Relaxed surfaces of Y23SbFe8O48 (P1)

Miller indices refer to the conventional cell with roughly a = 14.2 Å, b = 14.2 Å, c = 5.4 Å, alpha = 90.1°, beta = 90.2°, gamma = 102.8°. A slab's termination, or an adsorbate's site, needn't be the most stable one. Unless it was free, the lattice is the bulk crystal's, which may come from another functional.

A (010) slab (8 Fe, 48 O, 1 Sb and 23 Y atoms, net moment 40 μB), relaxed in r2SCAN with the first 40 atoms held:
80
Lattice="5.4277 0 0 0.0615 14.2309 0 0 0 28.6524" pbc="T T F"
O 4.616 4.118 11.377
O 4.642 11.211 11.36
Y 3.289 2.087 11.536
Y 3.314 9.214 11.531
O 4.518 0.194 11.843
O 4.541 7.277 11.839
O 1.807 0.447 12.052
O 1.832 7.571 12.052
Y 3.111 12.807 12.134
Y 3.058 5.707 12.224
O 2.032 3.666 12.788
O 2.069 10.823 12.792
Fe 0.202 10.996 12.937
Fe 0.171 3.863 12.957
O 4.618 2.376 13.564
O 4.646 9.51 13.559
Y 0.325 0.389 13.681
Y 0.351 7.559 13.666
O 4.761 5.193 14.018
O 4.786 12.336 13.992
O 2.049 5.897 14.545
O 2.064 13.013 14.629
Y 3.05 3.551 14.863
Y 3.081 10.714 14.881
O 1.889 1.597 15.026
O 1.934 8.73 15.01
Fe 2.902 7.231 15.597
Fe 2.863 0.111 15.661
O 4.73 0.318 15.791
O 4.763 7.43 15.762
Y 0.347 5.407 16.291
Y 0.375 12.523 16.385
O 4.531 3.544 16.492
O 4.565 10.664 16.517
O 1.813 3.806 16.722
O 1.844 10.932 16.745
Y 0.561 1.898 16.988
Y 0.611 9.015 17.012
O 1.916 6.956 17.181
O 1.943 14.154 17.268
O 2.079 4.026 7.845
O 2.097 11.135 7.823
O 1.931 0.099 8.082
Y 2.849 2.017 8.13
O 1.967 7.207 8.103
Y 2.872 9.123 8.128
Fe 2.839 12.731 8.545
Fe 2.825 5.612 8.582
O 4.638 5.767 8.927
O 4.644 12.886 8.935
O 4.524 2.015 9.414
O 4.548 9.128 9.409
Y 0.381 3.949 9.502
Y 0.4 11.059 9.47
O 1.758 2.198 9.934
O 1.782 9.325 9.935
Y 0.538 0.267 10.065
Y 0.567 7.368 10.068
O 1.888 12.556 10.247
O 1.872 5.443 10.28
O 4.62 5.688 18.228
O 4.591 12.792 18.27
Y 3.277 3.771 18.483
Y 3.308 10.856 18.505
O 4.527 8.911 18.614
O 4.508 1.807 18.746
Y 3.155 7.177 19.044
O 1.737 2.023 19.124
O 1.859 9.086 19.124
Y 3.069 0.051 19.161
O 2.002 5.359 19.612
O 1.981 12.432 19.627
Fe 0.188 5.515 19.908
Fe 0.165 12.59 19.952
O 4.795 3.884 20.286
Y 0.198 9.09 20.424
O 4.722 11.008 20.44
Sb 0.201 2.011 20.461
O 4.893 14.191 20.62
O 4.854 7.072 20.673

A (010) slab with H added as an adsorbate (8 Fe, 1 H, 48 O, 1 Sb and 23 Y atoms, net moment 39 μB), relaxed in r2SCAN with the first 60 atoms held:
81
Lattice="5.4277 0 0 0.0615 14.2309 0 0 0 28.6524" pbc="T T F"
O 4.854 7.072 6.729
O 4.893 14.191 6.783
Sb 0.201 2.011 6.941
Y 0.198 9.09 6.978
O 4.722 11.008 6.962
O 4.795 3.884 7.116
Fe 0.188 5.515 7.495
Fe 0.165 12.59 7.451
O 2.002 5.359 7.79
O 1.981 12.432 7.775
Y 3.069 0.051 8.242
O 1.737 2.023 8.278
O 1.859 9.086 8.278
Y 3.155 7.177 8.358
O 4.508 1.807 8.656
O 4.527 8.911 8.788
Y 3.277 3.771 8.919
Y 3.308 10.856 8.898
O 4.591 12.792 9.132
O 4.62 5.688 9.174
O 1.943 14.154 10.134
O 1.916 6.956 10.222
Y 0.561 1.898 10.415
Y 0.611 9.015 10.391
O 1.813 3.806 10.681
O 1.844 10.932 10.658
O 4.531 3.544 10.911
O 4.565 10.664 10.886
Y 0.375 12.523 11.018
Y 0.347 5.407 11.111
O 4.73 0.318 11.611
O 4.763 7.43 11.641
Fe 2.863 0.111 11.742
Fe 2.902 7.231 11.805
O 1.889 1.597 12.377
O 1.934 8.73 12.393
Y 3.05 3.551 12.54
Y 3.081 10.714 12.521
O 2.064 13.013 12.773
O 2.049 5.897 12.858
O 4.761 5.193 13.384
O 4.786 12.336 13.41
Y 0.325 0.389 13.721
Y 0.351 7.559 13.737
O 4.618 2.376 13.839
O 4.646 9.51 13.844
Fe 0.171 3.863 14.446
Fe 0.202 10.996 14.465
O 2.032 3.666 14.615
O 2.069 10.823 14.61
Y 3.058 5.707 15.178
Y 3.111 12.807 15.269
O 1.807 0.447 15.35
O 1.832 7.571 15.351
O 4.518 0.194 15.559
O 4.541 7.277 15.564
Y 3.289 2.087 15.866
Y 3.314 9.214 15.871
O 4.616 4.118 16.026
O 4.642 11.211 16.043
O 1.894 12.557 17.146
O 1.922 5.397 17.155
Y 0.528 0.275 17.332
Y 0.585 7.384 17.346
O 1.775 2.221 17.503
O 1.798 9.348 17.467
Y 0.362 3.931 17.896
Y 0.406 11.06 17.925
O 4.495 1.991 17.954
O 4.564 9.143 17.996
O 4.839 5.8 18.522
O 4.66 12.893 18.461
Fe 3.043 5.997 18.576
Fe 2.858 12.711 18.833
O 1.953 0.075 19.307
Y 2.831 1.951 19.302
Y 2.882 9.159 19.286
O 1.946 7.27 19.365
O 2.09 11.157 19.588
O 1.35 3.469 20.001
H 1.378 4.26 20.544

A (010) slab with H added as an adsorbate (8 Fe, 1 H, 48 O, 1 Sb and 23 Y atoms, net moment 39 μB), relaxed in r2SCAN with the first 60 atoms held:
81
Lattice="5.4277 0 0 0.0615 14.2309 0 0 0 28.6524" pbc="T T F"
O 2.079 4.026 6.595
O 2.097 11.135 6.573
O 1.931 0.099 6.832
Y 2.849 2.017 6.88
O 1.967 7.207 6.853
Y 2.872 9.123 6.878
Fe 2.825 5.612 7.332
Fe 2.839 12.731 7.295
O 4.638 5.767 7.677
O 4.644 12.886 7.685
O 4.524 2.015 8.164
O 4.548 9.128 8.159
Y 0.4 11.059 8.22
Y 0.381 3.949 8.252
O 1.758 2.198 8.684
O 1.782 9.325 8.685
Y 0.538 0.267 8.815
Y 0.567 7.368 8.818
O 1.872 5.443 9.03
O 1.888 12.556 8.997
O 4.616 4.118 10.127
O 4.642 11.211 10.11
Y 3.289 2.087 10.286
Y 3.314 9.214 10.281
O 4.518 0.194 10.593
O 4.541 7.277 10.589
O 1.807 0.447 10.802
O 1.832 7.571 10.802
Y 3.111 12.807 10.884
Y 3.058 5.707 10.974
O 2.032 3.666 11.538
O 2.069 10.823 11.542
Fe 0.171 3.863 11.707
Fe 0.202 10.996 11.687
O 4.618 2.376 12.314
O 4.646 9.51 12.309
Y 0.325 0.389 12.431
Y 0.351 7.559 12.416
O 4.786 12.336 12.742
O 4.761 5.193 12.768
O 2.049 5.897 13.295
O 2.064 13.013 13.379
Y 3.05 3.551 13.613
Y 3.081 10.714 13.631
O 1.889 1.597 13.776
O 1.934 8.73 13.76
Fe 2.902 7.231 14.347
Fe 2.863 0.111 14.411
O 4.73 0.318 14.541
O 4.763 7.43 14.512
Y 0.347 5.407 15.041
Y 0.375 12.523 15.135
O 4.531 3.544 15.242
O 4.565 10.664 15.267
O 1.813 3.806 15.472
O 1.844 10.932 15.495
Y 0.561 1.898 15.738
Y 0.611 9.015 15.762
O 1.916 6.956 15.931
O 1.943 14.154 16.018
O 4.632 5.677 16.988
O 4.573 12.82 17.028
Y 3.282 3.791 17.208
Y 3.316 10.851 17.255
O 4.54 8.886 17.363
O 4.554 1.741 17.573
Y 3.157 7.193 17.773
O 1.776 2.108 17.873
O 1.865 9.074 17.875
Y 3.119 14.208 17.87
O 2.036 5.346 18.367
O 2.015 12.405 18.393
Fe 0.226 5.564 18.644
Fe 0.203 12.407 18.738
O 4.864 3.897 19.062
Sb 0.262 2.121 19.175
Y 0.2 9.064 19.182
O 4.638 10.909 19.265
O 4.847 7.055 19.445
O 4.605 14.013 19.628
H 4.517 13.842 20.568

A (010) slab with H added as an adsorbate (8 Fe, 1 H, 48 O, 1 Sb and 23 Y atoms, net moment 39 μB), relaxed in r2SCAN with the first 60 atoms held:
81
Lattice="5.4277 0 0 0.0615 14.2309 0 0 0 28.6524" pbc="T T F"
O 4.854 7.072 6.729
O 4.893 14.191 6.783
Sb 0.201 2.011 6.941
Y 0.198 9.09 6.978
O 4.722 11.008 6.962
O 4.795 3.884 7.116
Fe 0.188 5.515 7.495
Fe 0.165 12.59 7.451
O 2.002 5.359 7.79
O 1.981 12.432 7.775
Y 3.069 0.051 8.242
O 1.737 2.023 8.278
O 1.859 9.086 8.278
Y 3.155 7.177 8.358
O 4.508 1.807 8.656
O 4.527 8.911 8.788
Y 3.277 3.771 8.919
Y 3.308 10.856 8.898
O 4.591 12.792 9.132
O 4.62 5.688 9.174
O 1.943 14.154 10.134
O 1.916 6.956 10.222
Y 0.561 1.898 10.415
Y 0.611 9.015 10.391
O 1.813 3.806 10.681
O 1.844 10.932 10.658
O 4.531 3.544 10.911
O 4.565 10.664 10.886
Y 0.375 12.523 11.018
Y 0.347 5.407 11.111
O 4.73 0.318 11.611
O 4.763 7.43 11.641
Fe 2.863 0.111 11.742
Fe 2.902 7.231 11.805
O 1.889 1.597 12.377
O 1.934 8.73 12.393
Y 3.05 3.551 12.54
Y 3.081 10.714 12.521
O 2.064 13.013 12.773
O 2.049 5.897 12.858
O 4.761 5.193 13.384
O 4.786 12.336 13.41
Y 0.325 0.389 13.721
Y 0.351 7.559 13.737
O 4.618 2.376 13.839
O 4.646 9.51 13.844
Fe 0.171 3.863 14.446
Fe 0.202 10.996 14.465
O 2.032 3.666 14.615
O 2.069 10.823 14.61
Y 3.058 5.707 15.178
Y 3.111 12.807 15.269
O 1.807 0.447 15.35
O 1.832 7.571 15.351
O 4.518 0.194 15.559
O 4.541 7.277 15.564
Y 3.289 2.087 15.866
Y 3.314 9.214 15.871
O 4.616 4.118 16.026
O 4.642 11.211 16.043
O 1.861 5.451 17.11
O 1.877 12.54 17.152
Y 0.529 0.255 17.335
Y 0.623 7.382 17.281
O 1.777 9.326 17.45
O 1.771 2.172 17.465
Y 0.455 3.899 17.85
Y 0.379 11.047 17.935
O 4.523 2.002 17.968
O 4.529 9.108 17.992
O 4.632 12.875 18.467
O 4.676 5.764 18.692
Fe 2.827 12.714 18.851
Fe 2.565 5.595 19.126
O 1.92 0.078 19.321
Y 2.855 1.983 19.288
Y 2.838 9.119 19.278
O 1.773 7.288 19.386
H 5.134 6.033 19.502
O 2.079 11.123 19.579
O 1.924 3.884 19.662

A (010) slab with H added as an adsorbate (8 Fe, 1 H, 48 O, 1 Sb and 23 Y atoms, net moment 39 μB), relaxed in r2SCAN with the first 60 atoms held:
81
Lattice="5.4277 0 0 0.0615 14.2309 0 0 0 28.6524" pbc="T T F"
O 2.079 4.026 6.595
O 2.097 11.135 6.573
O 1.931 0.099 6.832
Y 2.849 2.017 6.88
O 1.967 7.207 6.853
Y 2.872 9.123 6.878
Fe 2.825 5.612 7.332
Fe 2.839 12.731 7.295
O 4.638 5.767 7.677
O 4.644 12.886 7.685
O 4.524 2.015 8.164
O 4.548 9.128 8.159
Y 0.4 11.059 8.22
Y 0.381 3.949 8.252
O 1.758 2.198 8.684
O 1.782 9.325 8.685
Y 0.538 0.267 8.815
Y 0.567 7.368 8.818
O 1.872 5.443 9.03
O 1.888 12.556 8.997
O 4.616 4.118 10.127
O 4.642 11.211 10.11
Y 3.289 2.087 10.286
Y 3.314 9.214 10.281
O 4.518 0.194 10.593
O 4.541 7.277 10.589
O 1.807 0.447 10.802
O 1.832 7.571 10.802
Y 3.111 12.807 10.884
Y 3.058 5.707 10.974
O 2.032 3.666 11.538
O 2.069 10.823 11.542
Fe 0.171 3.863 11.707
Fe 0.202 10.996 11.687
O 4.618 2.376 12.314
O 4.646 9.51 12.309
Y 0.325 0.389 12.431
Y 0.351 7.559 12.416
O 4.786 12.336 12.742
O 4.761 5.193 12.768
O 2.049 5.897 13.295
O 2.064 13.013 13.379
Y 3.05 3.551 13.613
Y 3.081 10.714 13.631
O 1.889 1.597 13.776
O 1.934 8.73 13.76
Fe 2.902 7.231 14.347
Fe 2.863 0.111 14.411
O 4.73 0.318 14.541
O 4.763 7.43 14.512
Y 0.347 5.407 15.041
Y 0.375 12.523 15.135
O 4.531 3.544 15.242
O 4.565 10.664 15.267
O 1.813 3.806 15.472
O 1.844 10.932 15.495
Y 0.561 1.898 15.738
Y 0.611 9.015 15.762
O 1.916 6.956 15.931
O 1.943 14.154 16.018
O 4.579 5.677 16.973
O 4.583 12.807 17.026
Y 3.34 3.744 17.17
Y 3.297 10.877 17.246
O 4.532 8.942 17.364
O 4.517 1.8 17.472
Y 3.209 7.236 17.746
Y 3.051 0.069 17.903
O 1.734 2.049 17.861
O 1.855 9.102 17.862
O 1.965 12.452 18.384
O 2.069 5.363 18.643
Fe 0.15 12.617 18.704
Fe 5.427 5.537 18.891
O 4.657 3.82 19.098
Sb 0.191 2.008 19.216
Y 0.198 9.132 19.187
O 4.709 11.04 19.2
O 4.875 14.226 19.378
H 2.477 5.083 19.475
O 4.728 7.198 19.503

A (010) slab (8 Fe, 48 O, 1 Sb and 23 Y atoms, net moment 40 μB), relaxed in HSE06+D4 with the first 60 atoms held:
80
Lattice="5.4277 0 0 0.0615 14.2309 0 0 0 28.6524" pbc="T T F"
O 4.854 7.072 6.729
O 4.893 14.191 6.783
Sb 0.201 2.011 6.941
Y 0.198 9.09 6.978
O 4.722 11.008 6.962
O 4.795 3.884 7.116
Fe 0.188 5.515 7.495
Fe 0.165 12.59 7.451
O 2.002 5.359 7.79
O 1.981 12.432 7.775
Y 3.069 0.051 8.242
O 1.737 2.023 8.278
O 1.859 9.086 8.278
Y 3.155 7.177 8.358
O 4.508 1.807 8.656
O 4.527 8.911 8.788
Y 3.277 3.771 8.919
Y 3.308 10.856 8.898
O 4.591 12.792 9.132
O 4.62 5.688 9.174
O 1.943 14.154 10.134
O 1.916 6.956 10.222
Y 0.561 1.898 10.415
Y 0.611 9.015 10.391
O 1.813 3.806 10.681
O 1.844 10.932 10.658
O 4.531 3.544 10.911
O 4.565 10.664 10.886
Y 0.375 12.523 11.018
Y 0.347 5.407 11.111
O 4.73 0.318 11.611
O 4.763 7.43 11.641
Fe 2.863 0.111 11.742
Fe 2.902 7.231 11.805
O 1.889 1.597 12.377
O 1.934 8.73 12.393
Y 3.05 3.551 12.54
Y 3.081 10.714 12.521
O 2.064 13.013 12.773
O 2.049 5.897 12.858
O 4.761 5.193 13.384
O 4.786 12.336 13.41
Y 0.325 0.389 13.721
Y 0.351 7.559 13.737
O 4.618 2.376 13.839
O 4.646 9.51 13.844
Fe 0.171 3.863 14.446
Fe 0.202 10.996 14.465
O 2.032 3.666 14.615
O 2.069 10.823 14.61
Y 3.058 5.707 15.178
Y 3.111 12.807 15.269
O 1.807 0.447 15.35
O 1.832 7.571 15.351
O 4.518 0.194 15.559
O 4.541 7.277 15.564
Y 3.289 2.087 15.866
Y 3.314 9.214 15.871
O 4.616 4.118 16.026
O 4.642 11.211 16.043
O 1.873 5.452 17.112
O 1.89 12.566 17.145
Y 0.537 0.27 17.312
Y 0.568 7.371 17.31
O 1.757 2.197 17.447
O 1.782 9.326 17.445
Y 0.395 3.947 17.868
Y 0.413 11.058 17.9
O 4.526 2.018 17.962
O 4.55 9.131 17.968
O 4.648 5.752 18.46
O 4.652 12.869 18.455
Fe 2.839 5.619 18.817
Fe 2.852 12.738 18.857
Y 2.855 2.025 19.237
Y 2.878 9.133 19.238
O 1.954 0.111 19.302
O 1.992 7.22 19.276
O 2.096 4.022 19.525
O 2.11 11.132 19.55

A (010) slab with H added as an adsorbate (8 Fe, 1 H, 48 O, 1 Sb and 23 Y atoms, net moment 39 μB), relaxed in HSE06+D4 with the first 60 atoms held:
81
Lattice="5.4277 0 0 0.0615 14.2309 0 0 0 28.6524" pbc="T T F"
O 4.854 7.072 6.729
O 4.893 14.191 6.783
Sb 0.201 2.011 6.941
Y 0.198 9.09 6.978
O 4.722 11.008 6.962
O 4.795 3.884 7.116
Fe 0.188 5.515 7.495
Fe 0.165 12.59 7.451
O 2.002 5.359 7.79
O 1.981 12.432 7.775
Y 3.069 0.051 8.242
O 1.737 2.023 8.278
O 1.859 9.086 8.278
Y 3.155 7.177 8.358
O 4.508 1.807 8.656
O 4.527 8.911 8.788
Y 3.277 3.771 8.919
Y 3.308 10.856 8.898
O 4.591 12.792 9.132
O 4.62 5.688 9.174
O 1.943 14.154 10.134
O 1.916 6.956 10.222
Y 0.561 1.898 10.415
Y 0.611 9.015 10.391
O 1.813 3.806 10.681
O 1.844 10.932 10.658
O 4.531 3.544 10.911
O 4.565 10.664 10.886
Y 0.375 12.523 11.018
Y 0.347 5.407 11.111
O 4.73 0.318 11.611
O 4.763 7.43 11.641
Fe 2.863 0.111 11.742
Fe 2.902 7.231 11.805
O 1.889 1.597 12.377
O 1.934 8.73 12.393
Y 3.05 3.551 12.54
Y 3.081 10.714 12.521
O 2.064 13.013 12.773
O 2.049 5.897 12.858
O 4.761 5.193 13.384
O 4.786 12.336 13.41
Y 0.325 0.389 13.721
Y 0.351 7.559 13.737
O 4.618 2.376 13.839
O 4.646 9.51 13.844
Fe 0.171 3.863 14.446
Fe 0.202 10.996 14.465
O 2.032 3.666 14.615
O 2.069 10.823 14.61
Y 3.058 5.707 15.178
Y 3.111 12.807 15.269
O 1.807 0.447 15.35
O 1.832 7.571 15.351
O 4.518 0.194 15.559
O 4.541 7.277 15.564
Y 3.289 2.087 15.866
Y 3.314 9.214 15.871
O 4.616 4.118 16.026
O 4.642 11.211 16.043
O 1.842 5.452 17.077
O 1.882 12.553 17.145
Y 0.527 0.258 17.311
Y 0.631 7.387 17.259
O 1.767 2.172 17.439
O 1.778 9.331 17.423
Y 0.465 3.894 17.824
O 4.523 2.01 17.943
Y 0.395 11.044 17.903
O 4.532 9.108 17.964
O 4.641 12.857 18.455
O 4.713 5.752 18.697
Fe 2.84 12.723 18.858
Fe 2.622 5.6 19.063
Y 2.844 9.116 19.238
O 1.947 0.097 19.303
Y 2.855 2.003 19.25
O 1.798 7.297 19.333
H 5.184 6.023 19.493
O 1.933 3.886 19.607
O 2.095 11.113 19.55
